Relaxed structures from a DFT study of these cases:
- H2O adsorbed on a full inhibitor layer of HCOOH (bound by HCOOH + NH2* → CHO2* + NH3; 4.3 per nm²) on amorphous Si3N4 with 4.3 NH2 and 4.3 NH per nm²
- the reaction CHO2* + H2O → HCOOH + OH* at a full inhibitor layer of HCOOH (bound by HCOOH + NH2* → CHO2* + NH3; 4.3 per nm²) on amorphous Si3N4 with 4.3 NH2 and 4.3 NH per nm²

They can include metastable forms and reference structures, such as a clean host or a free molecule. Learned potentials proposed many of the starting structures, and made any amorphous part.

A slab (C5H25N41O11Si31), relaxed in r2SCAN+rVV10 with the first 39 atoms held:
113
Lattice="10.7284 0 0 0.5929 10.8538 0 0 0 27.5" pbc="T T F"
H 2.188 4.547 6
H 5.754 2.33 6.18
H 10.494 4.261 6.169
H 3.997 7.335 6.398
H 6.981 8.052 6.417
H 3.483 2.948 6.589
H 6.258 10.457 6.727
H 5.228 4.859 6.786
Si 1.007 4.577 6.898
H 1.956 8.568 7.009
H 10.335 1.802 7.178
N 3.734 6.919 7.282
Si 5.192 1.868 7.478
N 3.711 2.662 7.536
N 8.811 6.255 7.483
H 2.967 10.382 7.474
N 5.474 0.144 7.553
H 8.732 0.884 7.605
H 11.187 8.916 7.608
N 0.959 6.191 7.706
Si 7.428 7.49 7.714
N 8.138 0.096 7.828
Si 4.791 5.75 7.882
Si 2.231 7.385 7.867
N 10.335 8.554 8.019
N 1.193 3.546 8.275
Si 10.277 6.88 8.401
N 3.258 10.443 8.433
Si 10.619 2.415 8.501
N 6.178 6.616 8.522
Si 6.697 0.455 8.707
N 6.376 2.136 8.839
Si 2.889 3.427 8.774
Si 9.291 9.658 8.783
Si 8.696 4.95 8.914
N 7.897 8.588 8.904
N 9.094 3.269 8.985
N 3.942 4.813 9.137
N 2.371 7.853 9.543
Si 2.27 0.798 9.611
N 0.551 1.149 9.567
Si 3.478 9.262 9.638
Si 7.49 3.037 9.827
N 9.797 5.958 9.797
N 7.268 4.742 9.88
N 3.096 2.261 9.983
N 4.977 8.646 10.031
Si 6.636 8.917 10.037
Si 6.415 6.2 10.218
N 7.108 10.531 10.334
N 9.651 10.552 10.297
Si 3.924 5.092 10.827
N 3.417 10.566 10.808
Si 10.538 0.255 10.891
Si 1.952 7.076 11.112
N 7.031 7.588 11.091
N 4.999 6.292 11.232
N 2.29 5.341 11.269
N 7.774 2.48 11.459
Si 10.007 5.761 11.473
Si 8.436 10.34 11.488
Si 3.672 2.454 11.598
N 4.662 3.798 11.63
Si 4.694 7.941 11.641
N 0.966 9.67 11.598
N 11.099 7.054 11.769
N 10.498 4.118 11.869
N 3.026 7.997 12.15
N 4.749 1.258 12.169
N 10.49 1.352 12.273
Si 9.431 2.743 12.257
Si 1.445 4.239 12.328
N 8.96 8.87 12.307
Si 4.378 10.705 12.257
Si 10.63 8.58 12.442
Si 6.443 1.733 12.49
N 2.216 2.701 12.526
N 8.673 6.012 12.515
Si 7.932 7.526 12.51
H 4.861 4.113 12.578
N 5.269 9.278 12.615
N 7.403 0.39 12.876
Si 2.13 9.368 12.853
Si 1.305 1.396 13.189
N 2.939 10.842 13.31
H 8.664 5.496 13.392
H 5.51 9.135 13.588
H 7.791 10.674 13.687
O 6.213 2.734 13.838
O 9.01 3.072 13.838
O 1.415 4.91 13.889
O 7.05 7.65 13.939
N 0.843 8.849 13.873
O 3.651 5.141 14.124
C 2.528 5.224 14.555
H 9.064 1.214 14.709
O 0.774 1.787 14.728
H 6.637 4.784 14.702
H 0.845 8.26 14.691
C 8.88 2.275 14.904
C 5.7 2.161 14.956
O 5.577 0.976 15.103
C 7.751 7.687 15.094
O 8.951 7.719 15.143
O 7.296 5.167 15.289
H 7.786 4.401 15.636
H 2.292 5.581 15.566
C 1.542 2.224 15.74
O 2.713 2.468 15.665
H 5.421 2.919 15.696
O 8.562 2.718 15.978
H 7.084 7.723 15.96
H 0.936 2.339 16.649

A slab (C5H25N41O11Si31), relaxed in r2SCAN+rVV10 with the first 39 atoms held:
113
Lattice="10.7284 0 0 0.5929 10.8538 0 0 0 27.5" pbc="T T F"
H 2.188 4.547 6
H 5.754 2.33 6.18
H 10.494 4.261 6.169
H 3.997 7.335 6.398
H 6.981 8.052 6.417
H 3.483 2.948 6.589
H 6.258 10.457 6.727
H 5.228 4.859 6.786
Si 1.007 4.577 6.898
H 1.956 8.568 7.009
H 10.335 1.802 7.178
N 3.734 6.919 7.282
Si 5.192 1.868 7.478
N 3.711 2.662 7.536
N 8.811 6.255 7.483
H 2.967 10.382 7.474
N 5.474 0.144 7.553
H 8.732 0.884 7.605
H 11.187 8.916 7.608
N 0.959 6.191 7.706
Si 7.428 7.49 7.714
N 8.138 0.096 7.828
Si 4.791 5.75 7.882
Si 2.231 7.385 7.867
N 10.335 8.554 8.019
N 1.193 3.546 8.275
Si 10.277 6.88 8.401
N 3.258 10.443 8.433
Si 10.619 2.415 8.501
N 6.178 6.616 8.522
Si 6.697 0.455 8.707
N 6.376 2.136 8.839
Si 2.889 3.427 8.774
Si 9.291 9.658 8.783
Si 8.696 4.95 8.914
N 7.897 8.588 8.904
N 9.094 3.269 8.985
N 3.942 4.813 9.137
N 2.371 7.853 9.543
Si 2.265 0.796 9.618
N 0.542 1.146 9.574
Si 3.483 9.262 9.638
Si 7.49 3.036 9.83
N 9.799 5.96 9.788
N 7.268 4.742 9.878
N 3.093 2.26 9.988
N 4.979 8.642 10.036
Si 6.639 8.917 10.041
Si 6.416 6.197 10.213
N 7.109 10.53 10.345
N 9.648 10.517 10.309
Si 3.933 5.086 10.829
N 3.414 10.561 10.815
Si 10.52 0.264 10.901
Si 1.966 7.064 11.103
N 7.044 7.579 11.084
N 5.003 6.291 11.233
N 2.299 5.335 11.266
Si 10.031 5.744 11.449
N 7.774 2.479 11.453
Si 8.431 10.317 11.511
Si 3.679 2.448 11.606
N 4.665 3.793 11.628
Si 4.693 7.938 11.647
N 0.954 9.684 11.626
N 11.111 7.045 11.749
N 10.519 4.104 11.814
N 4.754 1.253 12.184
N 3.023 7.992 12.15
N 10.472 1.359 12.285
Si 9.422 2.76 12.261
Si 1.447 4.226 12.314
N 8.961 8.84 12.346
Si 4.377 10.704 12.268
Si 10.634 8.555 12.421
Si 6.46 1.718 12.506
N 2.218 2.692 12.533
N 8.706 5.991 12.5
Si 7.939 7.487 12.5
H 4.916 4.099 12.566
N 5.265 9.272 12.62
N 7.396 0.363 12.878
Si 2.132 9.362 12.851
Si 1.29 1.397 13.199
H 8.697 5.399 13.324
N 2.927 10.836 13.319
H 5.556 9.155 13.582
O 6.252 2.765 13.809
O 9.016 3.249 13.79
H 8.15 10.814 13.799
O 1.378 4.903 13.872
O 6.982 7.496 13.9
N 0.846 8.791 13.884
O 3.605 5.175 14.142
C 2.476 5.232 14.557
H 0.942 8.062 14.58
O 0.729 1.771 14.728
H 10.245 9.926 14.875
H 8.855 1.593 15.013
C 5.718 2.273 14.954
C 8.792 2.687 15
C 7.548 7.411 15.11
O 5.572 1.103 15.172
O 8.734 7.435 15.313
O 9.481 10.329 15.328
H 5.453 3.084 15.64
H 2.214 5.579 15.566
O 2.631 2.506 15.701
C 1.468 2.224 15.757
H 6.787 7.325 15.897
H 9.17 9.627 15.907
O 8.544 3.369 15.952
H 0.843 2.312 16.656

A slab (C5H23N41O10Si31), relaxed in r2SCAN+rVV10 with the first 39 atoms held:
110
Lattice="10.7284 0 0 0.5929 10.8538 0 0 0 27.5" pbc="T T F"
H 2.188 4.547 6
H 5.754 2.33 6.18
H 10.494 4.261 6.169
H 3.997 7.335 6.398
H 6.981 8.052 6.417
H 3.483 2.948 6.589
H 6.258 10.457 6.727
H 5.228 4.859 6.786
Si 1.007 4.577 6.898
H 1.956 8.568 7.009
H 10.335 1.802 7.178
N 3.734 6.919 7.282
Si 5.192 1.868 7.478
N 3.711 2.662 7.536
N 8.811 6.255 7.483
H 2.967 10.382 7.474
N 5.474 0.144 7.553
H 8.732 0.884 7.605
H 11.187 8.916 7.608
N 0.959 6.191 7.706
Si 7.428 7.49 7.714
N 8.138 0.096 7.828
Si 4.791 5.75 7.882
Si 2.231 7.385 7.867
N 10.335 8.554 8.019
N 1.193 3.546 8.275
Si 10.277 6.88 8.401
N 3.258 10.443 8.433
Si 10.619 2.415 8.501
N 6.178 6.616 8.522
Si 6.697 0.455 8.707
N 6.376 2.136 8.839
Si 2.889 3.427 8.774
Si 9.291 9.658 8.783
Si 8.696 4.95 8.914
N 7.897 8.588 8.904
N 9.094 3.269 8.985
N 3.942 4.813 9.137
N 2.371 7.853 9.543
Si 2.263 0.797 9.615
N 0.54 1.143 9.57
Si 3.479 9.263 9.637
Si 7.494 3.034 9.828
N 9.799 5.958 9.791
N 7.271 4.74 9.886
N 3.09 2.262 9.989
N 4.976 8.643 10.028
Si 6.636 8.915 10.036
Si 6.417 6.198 10.213
N 7.105 10.528 10.34
N 9.645 10.518 10.316
Si 3.927 5.094 10.83
N 3.411 10.563 10.811
Si 10.525 0.259 10.901
Si 1.955 7.073 11.105
N 7.049 7.58 11.076
N 5.005 6.295 11.236
N 2.292 5.342 11.265
N 7.782 2.465 11.45
Si 10.022 5.752 11.46
Si 8.424 10.322 11.51
Si 3.672 2.455 11.608
N 4.66 3.8 11.63
Si 4.687 7.944 11.637
N 0.952 9.678 11.624
N 11.099 7.057 11.748
N 10.509 4.109 11.826
N 3.022 7.998 12.147
N 4.746 1.259 12.185
N 10.482 1.356 12.28
Si 9.429 2.752 12.265
Si 1.441 4.234 12.317
Si 4.371 10.709 12.262
Si 10.626 8.567 12.443
N 8.942 8.85 12.374
Si 6.449 1.737 12.493
N 2.213 2.7 12.534
N 8.721 6.018 12.534
Si 7.919 7.49 12.513
H 4.917 4.106 12.567
N 5.266 9.28 12.608
N 7.393 0.384 12.887
Si 2.126 9.362 12.858
Si 1.295 1.397 13.199
H 8.542 5.364 13.291
N 2.93 10.838 13.316
H 5.572 9.159 13.564
H 7.804 10.692 13.719
O 6.257 2.796 13.779
O 9.045 3.172 13.822
O 1.38 4.913 13.875
O 6.995 7.599 13.917
N 0.85 8.799 13.883
O 3.6 5.262 14.121
C 2.473 5.279 14.546
H 0.931 8.138 14.641
O 0.75 1.774 14.732
O 6.962 5.488 14.748
H 8.846 1.374 14.786
C 6.608 6.629 14.777
C 5.785 2.329 14.955
C 8.893 2.457 14.958
O 5.659 1.159 15.203
H 5.916 7.043 15.523
H 5.552 3.153 15.636
H 2.211 5.615 15.56
C 1.482 2.272 15.745
O 2.643 2.563 15.681
O 8.81 2.982 16.027
H 0.852 2.386 16.638

A slab (C4H23N41O9Si31), relaxed in r2SCAN+rVV10 with the first 39 atoms held:
108
Lattice="10.7284 0 0 0.5929 10.8538 0 0 0 27.5" pbc="T T F"
H 2.188 4.547 6
H 5.754 2.33 6.18
H 10.494 4.261 6.169
H 3.997 7.335 6.398
H 6.981 8.052 6.417
H 3.483 2.948 6.589
H 6.258 10.457 6.727
H 5.228 4.859 6.786
Si 1.007 4.577 6.898
H 1.956 8.568 7.009
H 10.335 1.802 7.178
N 3.734 6.919 7.282
Si 5.192 1.868 7.478
N 3.711 2.662 7.536
N 8.811 6.255 7.483
H 2.967 10.382 7.474
N 5.474 0.144 7.553
H 8.732 0.884 7.605
H 11.187 8.916 7.608
N 0.959 6.191 7.706
Si 7.428 7.49 7.714
N 8.138 0.096 7.828
Si 4.791 5.75 7.882
Si 2.231 7.385 7.867
N 10.335 8.554 8.019
N 1.193 3.546 8.275
Si 10.277 6.88 8.401
N 3.258 10.443 8.433
Si 10.619 2.415 8.501
N 6.178 6.616 8.522
Si 6.697 0.455 8.707
N 6.376 2.136 8.839
Si 2.889 3.427 8.774
Si 9.291 9.658 8.783
Si 8.696 4.95 8.914
N 7.897 8.588 8.904
N 9.094 3.269 8.985
N 3.942 4.813 9.137
N 2.371 7.853 9.543
Si 2.263 0.794 9.616
N 0.54 1.144 9.572
Si 3.484 9.262 9.637
Si 7.492 3.036 9.827
N 9.798 5.958 9.79
N 7.27 4.741 9.882
N 3.089 2.26 9.987
N 4.979 8.639 10.028
Si 6.641 8.91 10.041
Si 6.421 6.201 10.215
N 7.104 10.527 10.341
N 9.642 10.524 10.316
Si 3.928 5.096 10.828
N 3.416 10.562 10.812
Si 10.522 0.262 10.901
Si 1.953 7.078 11.107
N 7.059 7.576 11.076
N 5.007 6.294 11.24
N 2.293 5.346 11.266
N 7.778 2.474 11.453
Si 10.015 5.761 11.458
Si 8.423 10.323 11.512
Si 3.669 2.454 11.603
N 4.658 3.798 11.625
Si 4.691 7.945 11.641
N 0.951 9.682 11.623
N 10.507 4.12 11.842
N 11.096 7.06 11.753
N 3.023 8 12.148
N 4.746 1.262 12.186
N 10.478 1.363 12.281
Si 9.426 2.759 12.26
Si 1.444 4.24 12.318
Si 4.374 10.707 12.267
Si 10.62 8.574 12.443
N 8.938 8.855 12.374
Si 6.446 1.742 12.494
N 2.212 2.704 12.532
N 8.696 6.006 12.523
Si 7.899 7.499 12.543
H 4.894 4.104 12.567
N 5.268 9.278 12.612
N 7.394 0.393 12.889
Si 2.125 9.365 12.858
Si 1.294 1.401 13.196
H 8.703 5.411 13.343
N 2.928 10.843 13.315
H 5.601 9.139 13.558
H 7.798 10.694 13.715
O 6.242 2.799 13.795
O 9.021 3.179 13.818
O 1.404 4.923 13.878
O 7.037 7.6 13.937
N 0.847 8.807 13.882
O 3.634 5.207 14.118
H 6.646 6.79 14.278
C 2.508 5.264 14.544
H 0.925 8.155 14.648
O 0.749 1.785 14.73
H 8.91 1.378 14.794
C 5.735 2.294 14.944
C 8.854 2.462 14.949
O 5.611 1.119 15.157
H 5.465 3.093 15.642
H 2.26 5.618 15.554
C 1.491 2.26 15.746
O 2.653 2.544 15.681
O 8.652 2.993 16.001
H 0.868 2.367 16.645
